Relaxed structures from a DFT study of the Ge vacancy at the 90° Shockley partial in Ge (Fd-3m)

They can include metastable forms and reference structures, such as a clean host or a free molecule. Learned potentials proposed many of the starting structures, and made any amorphous part.

The defect in the dipole's cell (Ge575, charge -3, net moment 1 μB), relaxed in r2SCAN:
575
Lattice="19.6782 -19.7375 0.0104 21.9969 19.7375 -0.0297 0 0 16.0607" pbc="T T T"
Ge 22.773 -16.016 0.008
Ge 22.69 -13.557 0.007
Ge 18.033 -12.748 0.007
Ge 24.97 -12.687 0.007
Ge 11.001 -10.315 0.008
Ge 18.016 -10.279 0.006
Ge 24.952 -10.243 0.006
Ge 20.34 -9.452 0.007
Ge 20.384 -6.988 0.011
Ge 27.286 -6.98 0.002
Ge 15.733 -6.163 0.002
Ge 22.71 -6.159 0.008
Ge 29.59 -6.178 0.023
Ge 8.61 -6.145 0.003
Ge 15.842 -3.691 0.005
Ge 22.833 -3.699 0.013
Ge 29.648 -3.733 0.041
Ge 3.819 -2.873 0.011
Ge 18.219 -2.882 0.007
Ge 25.168 -2.87 0.002
Ge 18.539 -0.429 0.014
Ge 25.492 -0.422 -0.01
Ge 1.107 0.414 0.018
Ge 20.879 0.412 0
Ge 28.179 2.811 -0.003
Ge 7.669 2.922 -0.008
Ge 21.165 2.866 0.007
Ge 14.359 3.018 0.018
Ge 30.597 3.552 0.01
Ge 23.514 3.695 0.006
Ge 16.665 3.761 0.006
Ge 30.634 6.061 0.006
Ge 16.722 6.197 0.004
Ge 23.616 6.158 0.002
Ge 19.029 7.003 -0.001
Ge 25.959 6.968 0.002
Ge 25.984 9.439 -0.005
Ge 19.045 9.452 -0.005
Ge 14.455 10.273 0.009
Ge 21.349 10.281 -0.011
Ge 28.318 10.257 -0.001
Ge 14.415 12.71 0.021
Ge 21.308 12.739 -0.02
Ge 28.287 12.736 -0.013
Ge 23.613 13.565 -0.02
Ge 23.512 16.026 -0.025
Ge 31.954 -2.97 0.122
Ge 3.478 -0.41 0.073
Ge 7.946 0.453 0.069
Ge 13.928 0.64 0.278
Ge 32.431 -0.601 0.662
Ge 11.606 0.65 1.306
Ge 34.742 -0.618 1.713
Ge 11.041 3.003 1.84
Ge 12.198 -6.085 1.94
Ge 12.236 -3.578 1.873
Ge 39.31 0.406 1.941
Ge 8.714 7.075 1.938
Ge 17.016 -16.863 2.001
Ge 19.315 -16.022 2.012
Ge 19.222 -13.562 2.011
Ge 26.122 -13.522 1.998
Ge 14.489 -12.808 2.009
Ge 21.526 -12.733 2.012
Ge 14.496 -10.308 2.005
Ge 21.502 -10.274 2.012
Ge 28.38 -10.24 1.984
Ge 16.836 -9.468 2.017
Ge 30.694 -9.486 2.004
Ge 9.835 -9.444 2.017
Ge 23.806 -9.435 2.015
Ge 30.69 -7.068 2.012
Ge 16.879 -6.987 2.022
Ge 23.843 -6.982 2.017
Ge 9.843 -6.931 2.006
Ge 19.226 -6.171 2.02
Ge 26.153 -6.161 2.01
Ge 5.027 -3.684 2.023
Ge 19.342 -3.703 2.027
Ge 26.252 -3.707 2.02
Ge 35.218 -3.006 1.991
Ge 21.694 -2.876 2.019
Ge 7.351 -2.824 2.037
Ge 14.684 -2.817 1.99
Ge 21.963 -0.418 2.021
Ge 28.776 -0.434 2.02
Ge 17.505 0.417 2.046
Ge 24.323 0.411 1.988
Ge 4.256 2.89 2.008
Ge 17.727 2.874 2.017
Ge 24.654 2.863 2.018
Ge 34.145 3.508 1.983
Ge 20.05 3.699 2.017
Ge 27.043 3.655 2.02
Ge 6.502 3.772 1.978
Ge 13.272 3.9 1.998
Ge 34.144 6.033 1.982
Ge 27.123 6.132 2.012
Ge 20.15 6.157 2.007
Ge 13.298 6.306 2.009
Ge 29.489 6.917 2.03
Ge 15.609 7.037 2.009
Ge 22.471 6.99 2.007
Ge 29.502 9.423 2.009
Ge 15.607 9.465 2.011
Ge 22.5 9.454 2
Ge 17.902 10.28 2.002
Ge 24.822 10.278 1.999
Ge 17.856 12.724 1.991
Ge 24.792 12.747 1.992
Ge 20.143 13.559 1.987
Ge 27.112 13.585 1.992
Ge 20.034 16.012 1.97
Ge 22.315 16.849 1.976
Ge 21.977 19.31 1.977
Ge 32.979 -6.274 2.087
Ge 32.959 -3.853 2.135
Ge 28.564 -2.903 2.052
Ge 15.186 -0.386 2.087
Ge 4.658 0.437 2.079
Ge 31.682 2.739 2.099
Ge 7.075 -0.353 2.192
Ge 31.083 0.328 2.444
Ge 11.745 -0.355 3.611
Ge 35.752 0.346 3.802
Ge 11.132 -2.763 3.909
Ge 38.163 -0.436 3.924
Ge 9.883 3.858 3.861
Ge 9.871 6.282 3.921
Ge 20.497 -16.85 4.019
Ge 22.778 -16.009 4.025
Ge 15.717 -13.588 4.013
Ge 22.685 -13.557 4.02
Ge 18.038 -12.753 4.018
Ge 24.973 -12.724 4.016
Ge 11.003 -10.31 4.021
Ge 18.02 -10.285 4.019
Ge 24.941 -10.279 4.017
Ge 20.342 -9.459 4.02
Ge 27.234 -9.458 4.001
Ge 13.331 -9.434 4.005
Ge 20.383 -6.996 4.023
Ge 27.242 -7.03 4.017
Ge 13.352 -6.927 3.983
Ge 29.552 -6.296 4.018
Ge 22.704 -6.163 4.025
Ge 8.681 -6.054 4.024
Ge 15.716 -6.133 4.028
Ge 29.575 -3.89 4.039
Ge 36.328 -3.767 4.023
Ge 15.797 -3.65 4.037
Ge 22.816 -3.705 4.027
Ge 8.669 -3.531 4.018
Ge 3.792 -2.884 4.019
Ge 18.194 -2.866 4.038
Ge 25.14 -2.882 4.027
Ge 3.458 -0.42 4.023
Ge 25.356 -0.422 4.028
Ge 1.125 0.423 3.989
Ge 27.671 0.376 4.014
Ge 35.471 2.818 3.966
Ge 14.296 2.909 3.983
Ge 21.17 2.869 4.028
Ge 7.616 3.019 4.012
Ge 16.612 3.705 4.018
Ge 23.517 3.698 4.026
Ge 37.792 3.679 3.976
Ge 16.701 6.157 4.013
Ge 23.622 6.166 4.015
Ge 32.992 6.916 4.003
Ge 19.012 6.978 4.012
Ge 25.967 6.984 4.015
Ge 12.16 7.074 4.015
Ge 19.037 9.43 4.003
Ge 12.155 9.492 4.022
Ge 26 9.463 4.006
Ge 14.471 10.242 4.033
Ge 21.339 10.269 4.006
Ge 28.337 10.304 4.004
Ge 21.301 12.729 3.995
Ge 28.333 12.799 3.995
Ge 16.718 13.526 4.011
Ge 23.603 13.555 3.995
Ge 23.494 16.013 3.984
Ge 18.895 16.849 3.984
Ge 18.507 -0.413 4.103
Ge 14.042 0.446 4.067
Ge 20.878 0.413 4.064
Ge 28.163 2.812 4.06
Ge 30.61 3.569 4.142
Ge 30.636 6.075 4.074
Ge 14.45 12.662 4.058
Ge 31.809 -3.001 4.166
Ge 8.043 0.629 4.297
Ge 31.228 -0.655 4.738
Ge 10.355 0.641 5.341
Ge 28.934 -0.642 5.823
Ge 34.89 -0.449 5.929
Ge 39.347 0.411 5.925
Ge 10.918 2.983 5.87
Ge 17.006 -16.863 6.021
Ge 19.308 -16.028 6.027
Ge 19.218 -13.567 6.03
Ge 26.118 -13.507 6.039
Ge 14.545 -12.747 6.022
Ge 21.523 -12.74 6.03
Ge 14.525 -10.267 6.011
Ge 21.494 -10.282 6.032
Ge 28.386 -10.253 6.004
Ge 23.798 -9.453 6.026
Ge 30.686 -9.455 6.038
Ge 9.836 -9.443 6.031
Ge 16.859 -9.448 6.025
Ge 16.896 -6.978 6.024
Ge 23.826 -7.004 6.033
Ge 9.844 -6.937 6.027
Ge 19.24 -6.166 6.031
Ge 26.132 -6.198 6.028
Ge 12.193 -6.089 6.007
Ge 26.2 -3.761 6.041
Ge 5.007 -3.705 6.019
Ge 19.356 -3.704 6.033
Ge 12.225 -3.586 5.984
Ge 28.506 -3.025 6.036
Ge 21.706 -2.873 6.04
Ge 35.169 -2.921 6.011
Ge 7.311 -2.821 6.014
Ge 4.258 2.901 6.023
Ge 17.709 2.871 6.034
Ge 24.65 2.872 6.041
Ge 13.231 3.743 6
Ge 20.042 3.693 6.032
Ge 34.302 3.652 6.016
Ge 6.51 3.795 6.04
Ge 34.222 6.131 6.008
Ge 13.265 6.189 6.008
Ge 20.145 6.155 6.023
Ge 27.116 6.151 6.03
Ge 15.578 6.977 6.022
Ge 22.469 6.983 6.023
Ge 29.466 6.972 6.047
Ge 8.729 7.051 5.957
Ge 15.599 9.413 6.032
Ge 22.496 9.447 6.014
Ge 29.493 9.458 6.016
Ge 17.898 10.243 6.011
Ge 24.819 10.269 6.014
Ge 17.871 12.686 6.001
Ge 24.783 12.737 6.004
Ge 20.148 13.555 6.002
Ge 27.102 13.567 6.002
Ge 20.056 16.014 5.994
Ge 22.336 16.853 5.996
Ge 22.031 19.32 5.97
Ge 30.683 -7.034 6.05
Ge 32.987 -6.27 6.07
Ge 32.953 -3.849 6.126
Ge 14.64 -2.814 6.072
Ge 6.792 -0.382 6.125
Ge 22.01 -0.421 6.061
Ge 4.484 0.432 6.06
Ge 17.333 0.426 6.112
Ge 24.351 0.416 6.07
Ge 31.976 2.792 6.135
Ge 27.025 3.677 6.055
Ge 14.903 -0.347 6.21
Ge 32.613 0.372 6.438
Ge 10.223 -0.388 7.621
Ge 10.85 -2.801 7.915
Ge 36.035 0.377 7.906
Ge 9.884 3.845 7.912
Ge 20.489 -16.854 8.041
Ge 22.773 -16.016 8.041
Ge 15.73 -13.566 8.038
Ge 22.689 -13.557 8.039
Ge 18.047 -12.736 8.04
Ge 24.969 -12.689 8.038
Ge 11.009 -10.298 8.038
Ge 18.024 -10.267 8.04
Ge 24.95 -10.245 8.038
Ge 13.345 -9.452 8.021
Ge 20.346 -9.446 8.041
Ge 27.252 -9.424 8.013
Ge 13.382 -6.964 7.998
Ge 20.388 -6.982 8.045
Ge 27.282 -6.984 8.035
Ge 15.738 -6.156 8.035
Ge 22.714 -6.155 8.045
Ge 8.611 -6.144 8.034
Ge 36.325 -3.801 7.991
Ge 8.524 -3.666 8.023
Ge 15.847 -3.687 8.038
Ge 3.821 -2.873 8.044
Ge 18.224 -2.877 8.044
Ge 25.592 -0.424 8.009
Ge 38.336 -0.434 7.966
Ge 28.043 0.324 7.973
Ge 28.248 2.804 8.012
Ge 35.513 2.82 8.033
Ge 7.666 2.921 8.023
Ge 21.166 2.867 8.044
Ge 14.356 3.017 8.05
Ge 23.514 3.694 8.049
Ge 37.813 3.703 8.015
Ge 16.661 3.761 8.039
Ge 30.651 6.085 8.026
Ge 16.721 6.197 8.037
Ge 23.615 6.158 8.035
Ge 9.862 6.268 7.967
Ge 32.997 6.934 8.014
Ge 12.161 7.045 8.011
Ge 19.027 7.003 8.03
Ge 25.957 6.97 8.039
Ge 25.982 9.442 8.026
Ge 12.157 9.467 8.021
Ge 19.046 9.451 8.027
Ge 14.467 10.239 8.035
Ge 21.349 10.282 8.021
Ge 28.315 10.265 8.03
Ge 21.309 12.74 8.015
Ge 28.285 12.742 8.017
Ge 16.724 13.502 7.996
Ge 23.614 13.567 8.014
Ge 23.515 16.028 8.01
Ge 18.892 16.834 7.996
Ge 29.589 -6.179 8.058
Ge 22.833 -3.692 8.051
Ge 29.642 -3.735 8.082
Ge 25.168 -2.867 8.053
Ge 3.479 -0.411 8.11
Ge 18.549 -0.426 8.057
Ge 1.109 0.415 8.058
Ge 20.894 0.411 8.055
Ge 7.942 0.451 8.099
Ge 30.655 3.587 8.097
Ge 14.444 12.662 8.057
Ge 31.964 -2.992 8.18
Ge 13.923 0.639 8.309
Ge 32.439 -0.623 8.711
Ge 11.601 0.65 9.337
Ge 34.772 -0.658 9.703
Ge 12.236 -3.577 9.905
Ge 11.038 3.003 9.872
Ge 17.023 -16.861 10.047
Ge 19.224 -13.56 10.047
Ge 26.122 -13.521 10.031
Ge 14.5 -12.788 10.043
Ge 21.528 -12.731 10.045
Ge 14.508 -10.294 10.036
Ge 21.505 -10.272 10.045
Ge 28.38 -10.239 10.018
Ge 30.689 -9.475 10.039
Ge 9.839 -9.44 10.049
Ge 23.809 -9.432 10.048
Ge 9.844 -6.929 10.037
Ge 26.16 -6.157 10.047
Ge 12.199 -6.083 9.971
Ge 35.199 -3.05 10.004
Ge 14.684 -2.817 10.021
Ge 24.435 0.397 10.038
Ge 39.326 0.409 10.02
Ge 4.256 2.89 10.042
Ge 24.687 2.857 10.042
Ge 34.141 3.535 10.015
Ge 27.079 3.632 10.041
Ge 20.048 3.702 10.05
Ge 6.501 3.773 10.01
Ge 13.269 3.899 10.029
Ge 34.167 6.049 10.012
Ge 27.138 6.118 10.031
Ge 20.149 6.16 10.039
Ge 13.297 6.305 10.042
Ge 15.608 7.035 10.044
Ge 22.47 6.991 10.039
Ge 8.713 7.076 9.97
Ge 29.505 9.426 10.033
Ge 22.499 9.454 10.032
Ge 17.902 10.278 10.032
Ge 24.822 10.279 10.031
Ge 17.858 12.721 10.026
Ge 24.791 12.747 10.025
Ge 20.143 13.557 10.022
Ge 27.112 13.582 10.027
Ge 20.039 16.01 10.012
Ge 22.318 16.849 10.015
Ge 21.987 19.311 10.03
Ge 19.319 -16.019 10.05
Ge 16.844 -9.456 10.05
Ge 30.691 -7.055 10.055
Ge 16.888 -6.977 10.055
Ge 23.851 -6.981 10.051
Ge 32.992 -6.301 10.089
Ge 19.235 -6.163 10.055
Ge 5.027 -3.686 10.058
Ge 19.355 -3.695 10.063
Ge 26.276 -3.707 10.057
Ge 21.711 -2.868 10.062
Ge 28.583 -2.9 10.107
Ge 7.351 -2.825 10.07
Ge 29.027 -0.474 10.086
Ge 15.182 -0.385 10.118
Ge 22.035 -0.417 10.057
Ge 4.658 0.437 10.115
Ge 17.5 0.42 10.078
Ge 31.76 2.601 10.09
Ge 17.724 2.878 10.05
Ge 29.497 6.925 10.051
Ge 15.608 9.462 10.052
Ge 32.94 -3.899 10.209
Ge 7.075 -0.354 10.225
Ge 31.373 0.11 10.795
Ge 11.741 -0.356 11.641
Ge 11.131 -2.765 11.94
Ge 35.644 0.3 11.853
Ge 9.882 3.859 11.893
Ge 15.709 -13.601 12.044
Ge 24.979 -12.711 12.048
Ge 24.956 -10.262 12.05
Ge 13.332 -9.433 12.034
Ge 27.249 -9.426 12.032
Ge 27.284 -6.989 12.049
Ge 13.354 -6.927 12.014
Ge 36.314 -3.778 12.049
Ge 8.667 -3.534 12.05
Ge 38.096 -0.446 11.964
Ge 1.128 0.424 12.036
Ge 35.442 2.787 11.991
Ge 14.294 2.909 12.013
Ge 7.616 3.019 12.044
Ge 23.53 3.693 12.044
Ge 37.767 3.662 12.012
Ge 23.629 6.161 12.04
Ge 9.87 6.282 11.953
Ge 32.99 6.913 12.025
Ge 19.01 6.981 12.044
Ge 25.976 6.974 12.034
Ge 12.158 7.077 12.046
Ge 19.034 9.433 12.038
Ge 26.003 9.455 12.032
Ge 21.338 10.269 12.038
Ge 28.343 10.292 12.036
Ge 21.298 12.728 12.03
Ge 28.335 12.79 12.029
Ge 16.707 13.521 12.04
Ge 23.602 13.554 12.029
Ge 23.492 16.012 12.022
Ge 18.877 16.847 12.015
Ge 20.501 -16.848 12.056
Ge 22.781 -16.004 12.059
Ge 22.69 -13.55 12.053
Ge 18.031 -12.758 12.052
Ge 11.006 -10.314 12.051
Ge 18.021 -10.287 12.051
Ge 20.344 -9.457 12.053
Ge 20.394 -6.993 12.056
Ge 22.718 -6.155 12.059
Ge 29.586 -6.195 12.054
Ge 8.681 -6.057 12.056
Ge 15.717 -6.131 12.058
Ge 29.742 -3.769 12.069
Ge 22.849 -3.696 12.064
Ge 15.799 -3.649 12.069
Ge 3.79 -2.885 12.055
Ge 18.197 -2.864 12.067
Ge 25.182 -2.867 12.067
Ge 31.904 -2.618 12.061
Ge 3.46 -0.421 12.062
Ge 18.517 -0.411 12.124
Ge 25.52 -0.421 12.081
Ge 27.903 0.344 12.093
Ge 14.037 0.446 12.097
Ge 20.895 0.412 12.078
Ge 28.22 2.805 12.074
Ge 21.179 2.869 12.052
Ge 30.646 3.558 12.089
Ge 16.609 3.709 12.051
Ge 30.646 6.058 12.076
Ge 16.699 6.163 12.05
Ge 12.152 9.496 12.053
Ge 14.465 10.252 12.068
Ge 14.433 12.672 12.093
Ge 8.046 0.629 12.328
Ge 10.356 0.642 13.373
Ge 34.585 -0.519 13.917
Ge 10.919 2.984 13.901
Ge 16.994 -16.873 14.049
Ge 14.511 -12.782 14.05
Ge 14.51 -10.292 14.039
Ge 28.388 -10.248 14.032
Ge 12.192 -6.093 14.038
Ge 32.879 -3.772 14.039
Ge 12.223 -3.589 14.015
Ge 35.136 -2.936 14.027
Ge 7.312 -2.822 14.045
Ge 29.219 -0.485 14.047
Ge 39.305 0.397 13.954
Ge 34.212 3.569 14.032
Ge 13.231 3.744 14.03
Ge 34.182 6.071 14.029
Ge 13.266 6.19 14.037
Ge 22.473 6.98 14.048
Ge 8.729 7.056 13.987
Ge 22.499 9.444 14.043
Ge 17.892 10.248 14.046
Ge 24.822 10.263 14.041
Ge 17.858 12.691 14.035
Ge 24.785 12.732 14.033
Ge 20.138 13.555 14.034
Ge 27.104 13.562 14.034
Ge 20.04 16.014 14.024
Ge 22.322 16.851 14.028
Ge 22.004 19.318 14.003
Ge 19.299 -16.032 14.059
Ge 19.216 -13.569 14.061
Ge 26.12 -13.504 14.069
Ge 21.523 -12.735 14.062
Ge 21.503 -10.274 14.062
Ge 9.836 -9.451 14.059
Ge 16.847 -9.462 14.054
Ge 23.81 -9.434 14.056
Ge 30.683 -9.443 14.065
Ge 16.892 -6.987 14.054
Ge 23.857 -6.979 14.063
Ge 30.682 -7.023 14.07
Ge 9.843 -6.943 14.059
Ge 19.237 -6.171 14.059
Ge 32.96 -6.205 14.088
Ge 26.168 -6.148 14.057
Ge 5.008 -3.709 14.051
Ge 19.359 -3.707 14.061
Ge 26.303 -3.698 14.068
Ge 21.711 -2.874 14.063
Ge 28.627 -2.891 14.054
Ge 14.639 -2.815 14.101
Ge 22.019 -0.421 14.072
Ge 4.491 0.434 14.092
Ge 17.333 0.426 14.132
Ge 24.363 0.412 14.058
Ge 31.864 2.669 14.104
Ge 4.263 2.903 14.054
Ge 17.712 2.871 14.062
Ge 24.659 2.868 14.06
Ge 20.046 3.693 14.055
Ge 27.034 3.673 14.053
Ge 6.513 3.798 14.071
Ge 27.118 6.144 14.053
Ge 20.147 6.156 14.052
Ge 29.476 6.944 14.062
Ge 15.574 6.989 14.058
Ge 15.59 9.429 14.069
Ge 29.498 9.437 14.05
Ge 6.797 -0.383 14.156
Ge 14.902 -0.347 14.236
Ge 32.022 0.135 14.323
Ge 10.227 -0.388 15.652
Ge 35.886 0.333 15.847
Ge 10.85 -2.802 15.945
Ge 9.886 3.847 15.941
Ge 13.337 -9.465 16.049
Ge 27.253 -9.421 16.042
Ge 13.377 -6.973 16.028
Ge 36.295 -3.795 16.014
Ge 38.237 -0.441 15.97
Ge 27.886 0.351 15.964
Ge 35.47 2.783 16.03
Ge 37.779 3.68 16.037
Ge 9.864 6.27 15.995
Ge 32.98 6.911 16.037
Ge 12.163 7.046 16.038
Ge 12.157 9.468 16.043
Ge 16.708 13.511 16.033
Ge 18.867 16.836 16.021
Ge 20.49 -16.855 16.066
Ge 15.712 -13.588 16.061
Ge 8.525 -3.667 16.053
